Relaxed structures from a DFT study of the aqueous equilibrium [Zn(H2O)6]²⁺ + CHN4⁻ ⇌ [Zn(CHN4)(H2O)5]⁺ + H2O; ligand, in any protonation state: tetrazolate

They can include metastable forms and fragments. Learned potentials proposed many of the starting structures.

A dissolved species (1 C, 11 H, 4 N, 5 O and 1 Zn atoms, charge +1, singlet), relaxed in B3LYP-D4 in a continuum of water:
22
pbc="F F F"
Zn -0.466 -0.199 0.495
C 1.941 0.435 -2.795
N 0.818 -0.037 -2.248
N 0.933 0.283 -0.96
N 2.061 0.913 -0.73
N 2.723 1.025 -1.876
H 2.19 0.352 -3.851
O -1.526 -1.2 -1.105
O 0.922 0.69 1.905
O 0.39 -2.124 0.986
O -1.935 -0.665 1.932
O -1.583 1.622 0.201
H -2.417 -0.857 -1.279
H -0.994 -0.972 -1.897
H 0.575 1.455 2.392
H 1.636 1.044 1.336
H 1.289 -2.068 1.348
H 0.462 -2.719 0.221
H -2.229 0.071 2.494
H -1.662 -1.368 2.545
H -2.089 1.941 0.966
H -1.04 2.378 -0.079

A dissolved species (1 C, 9 H, 4 N, 4 O and 1 Zn atoms, charge +1, singlet), relaxed in B3LYP-D4 in a continuum of water:
19
pbc="F F F"
Zn 0.397 0.34 0.46
C -1.892 -1.455 -2.383
N -1.099 -0.458 -1.99
N -0.795 -0.776 -0.732
N -1.369 -1.903 -0.375
N -2.07 -2.357 -1.401
H -2.337 -1.529 -3.374
O 0.211 -1.195 1.942
O -0.308 1.768 1.743
O 2.432 0.144 0.472
O 0.455 1.764 -1.141
H -0.456 -1.821 1.596
H -0.107 -0.923 2.818
H -0.045 2.683 1.55
H -0.127 1.629 2.689
H 2.832 -0.13 1.315
H 2.946 0.911 0.166
H -0.005 1.309 -1.878
H 1.336 1.999 -1.478

A dissolved species (1 C, 11 H, 4 N, 5 O and 1 Zn atoms, charge +1, singlet), relaxed in B3LYP-D4 in a continuum of water:
22
pbc="F F F"
Zn 0.102 -0.184 0.418
C -0.516 2.011 -1.774
N -0.813 2.041 -3.073
N -0.837 0.756 -3.463
N -0.568 -0.016 -2.449
N -0.36 0.747 -1.365
H -0.414 2.882 -1.129
O -1.965 -0.305 1.035
O 0.238 1.608 1.581
O 0.009 -2.059 -0.688
O 0.543 -1.34 2.159
O 2.233 -0.026 0.075
H -2.6 -0.389 0.305
H -2.166 -1.041 1.637
H 1.119 1.783 1.952
H -0.374 1.652 2.334
H -0.258 -1.723 -1.575
H -0.709 -2.648 -0.405
H 1.038 -0.857 2.841
H 1.055 -2.148 1.991
H 2.754 -0.752 0.455
H 2.488 0.008 -0.862

A dissolved species (1 C, 11 H, 4 N, 5 O and 1 Zn atoms, charge +1, singlet), relaxed in B3LYP-D4 in a continuum of water:
22
pbc="F F F"
Zn 0.191 0.547 0.316
C -1.329 -2.746 -1.645
N -1.495 -1.559 -1.055
N -0.263 -1.212 -0.687
N 0.607 -2.133 -1.029
N -0.039 -3.119 -1.639
H -2.138 -3.335 -2.074
O 2.217 -0.207 0.401
O 0.617 2.377 1.277
O -1.921 0.986 0.12
O 0.622 1.661 -1.488
O -0.163 -0.291 2.273
H 2.88 0.356 -0.031
H 2.19 -1.032 -0.124
H 1.314 2.908 0.856
H 0.883 2.29 2.208
H -2.409 1.091 0.952
H -2.267 0.164 -0.291
H 0.672 1.105 -2.283
H -0.045 2.336 -1.695
H 0.641 -0.412 2.805
H -0.765 0.225 2.833

A dissolved species (1 C, 11 H, 4 N, 5 O and 1 Zn atoms, charge +1, singlet), relaxed in B3LYP-D4 in a continuum of water:
22
pbc="F F F"
Zn 0.103 -0.178 0.422
C -0.509 2.021 -1.767
N -0.812 2.054 -3.065
N -0.849 0.769 -3.454
N -0.582 -0.006 -2.441
N -0.362 0.756 -1.358
H -0.396 2.891 -1.123
O -1.962 -0.305 1.045
O 0.245 1.61 1.588
O 0.002 -2.052 -0.689
O 0.548 -1.339 2.158
O 2.232 -0.014 0.071
H -2.601 -0.383 0.317
H -2.159 -1.047 1.64
H 1.125 1.783 1.96
H -0.368 1.659 2.339
H -0.276 -1.714 -1.572
H -0.711 -2.643 -0.398
H 1.175 -0.926 2.774
H 0.915 -2.217 1.966
H 2.76 -0.733 0.454
H 2.482 0.015 -0.867

A dissolved species with 12 outer waters (1 C, 35 H, 4 N, 17 O and 1 Zn atoms, charge +1, singlet), relaxed in B3LYP-D4 in a continuum of water:
58
pbc="F F F"
Zn -0.969 0.153 0.649
C -0.194 2.303 -1.467
N -0.541 2.758 -2.672
N -1.668 2.109 -2.995
N -1.989 1.299 -2.027
N -1.078 1.396 -1.048
H 0.684 2.617 -0.907
O -3.088 0.229 0.976
O -0.797 1.79 2
O -1.253 -1.615 -0.69
O -0.776 -1.233 2.314
O 1.156 0.006 0.428
H -3.578 -0.18 0.228
H -3.364 -0.233 1.797
H 0.13 1.921 2.297
H -1.353 1.739 2.82
H -0.761 -1.496 -1.539
H -2.196 -1.607 -0.963
H 0.028 -1.031 2.864
H -0.618 -2.141 1.965
H 1.523 -0.835 0.802
H 1.528 0.055 -0.494
O -0.21 -3.53 0.914
H -0.638 -4.397 0.962
H -0.652 -3.03 0.186
O 1.406 3.788 -4.312
H 0.628 3.517 -3.749
H 1.547 4.728 -4.12
O 1.571 -0.842 3.633
H 2.017 -1.386 2.952
H 1.807 0.078 3.392
O -0.032 -1.209 -3.129
H -0.609 -0.632 -3.654
H 0.101 -1.999 -3.677
O 3.786 -2.101 -0.961
H 3.797 -2.853 -1.572
H 3.268 -1.398 -1.425
O 1.921 1.677 2.429
H 2.628 2.331 2.326
H 1.858 1.187 1.574
O -3.186 -0.897 3.49
H -3.624 -1.642 3.927
H -2.29 -1.207 3.213
O 2.227 -0.094 -2.017
H 2.576 0.714 -2.471
H 1.475 -0.43 -2.553
O 3.28 2.145 -3.163
H 2.643 2.76 -3.609
H 3.95 1.942 -3.833
O 2.276 -2.336 1.323
H 1.512 -2.926 1.144
H 2.857 -2.38 0.525
O -3.759 -0.751 -1.484
H -3.267 0.026 -1.862
H -4.534 -0.903 -2.044
O -2.427 1.647 4.18
H -1.955 1.67 5.026
H -2.772 0.728 4.101

A dissolved species with 12 outer waters (1 C, 35 H, 4 N, 17 O and 1 Zn atoms, charge +1, singlet), relaxed in B3LYP-D4 in a continuum of water:
58
pbc="F F F"
Zn -0.579 0.056 -0.135
C -0.716 -3.826 -1.751
N -1.386 -2.769 -1.288
N -0.483 -1.794 -1.236
N 0.68 -2.234 -1.649
N 0.567 -3.516 -1.979
H -1.154 -4.809 -1.915
O 1.612 -0.233 0.036
O -0.315 1.813 1.071
O -2.69 0.35 -0.3
O -0.297 1.256 -1.895
O -0.917 -1.109 1.616
H 2.188 0.49 -0.324
H 1.763 -0.999 -0.554
H 0.224 2.489 0.592
H 0.138 1.613 1.928
H -2.998 0.99 0.384
H -3.192 -0.501 -0.163
H 0.401 0.861 -2.48
H -1.134 1.295 -2.42
H -0.043 -1.327 2.024
H -1.41 -0.624 2.324
O -2.834 1.301 -2.879
H -3.058 0.59 -3.499
H -2.995 0.922 -1.984
O 0.69 1.038 3.502
H 1.134 0.175 3.367
H 1.294 1.571 4.041
O -3.821 -2.074 -0.182
H -2.99 -2.454 -0.577
H -3.868 -2.441 0.714
O 3.069 1.684 -1.184
H 2.476 2.459 -1.023
H 3.952 1.94 -0.88
O 1.674 -1.408 2.501
H 1.871 -0.971 1.642
H 1.92 -2.356 2.368
O 0.999 3.365 -0.723
H 0.838 4.315 -0.935
H 0.446 2.828 -1.333
O 1.803 0.124 -3.207
H 1.675 -0.752 -2.797
H 2.432 0.588 -2.616
O 2.222 -4.049 1.969
H 2.436 -4.275 1.03
H 2.921 -4.467 2.494
O -2.051 0.362 3.654
H -1.149 0.712 3.806
H -2.496 1.058 3.127
O 2.748 -4.76 -0.659
H 3.577 -4.391 -1
H 2.046 -4.392 -1.246
O 0.639 6.05 -1.219
H -0.21 6.384 -0.886
H 0.638 6.285 -2.16
O -2.94 2.184 1.702
H -3.362 3.056 1.693
H -1.986 2.327 1.493
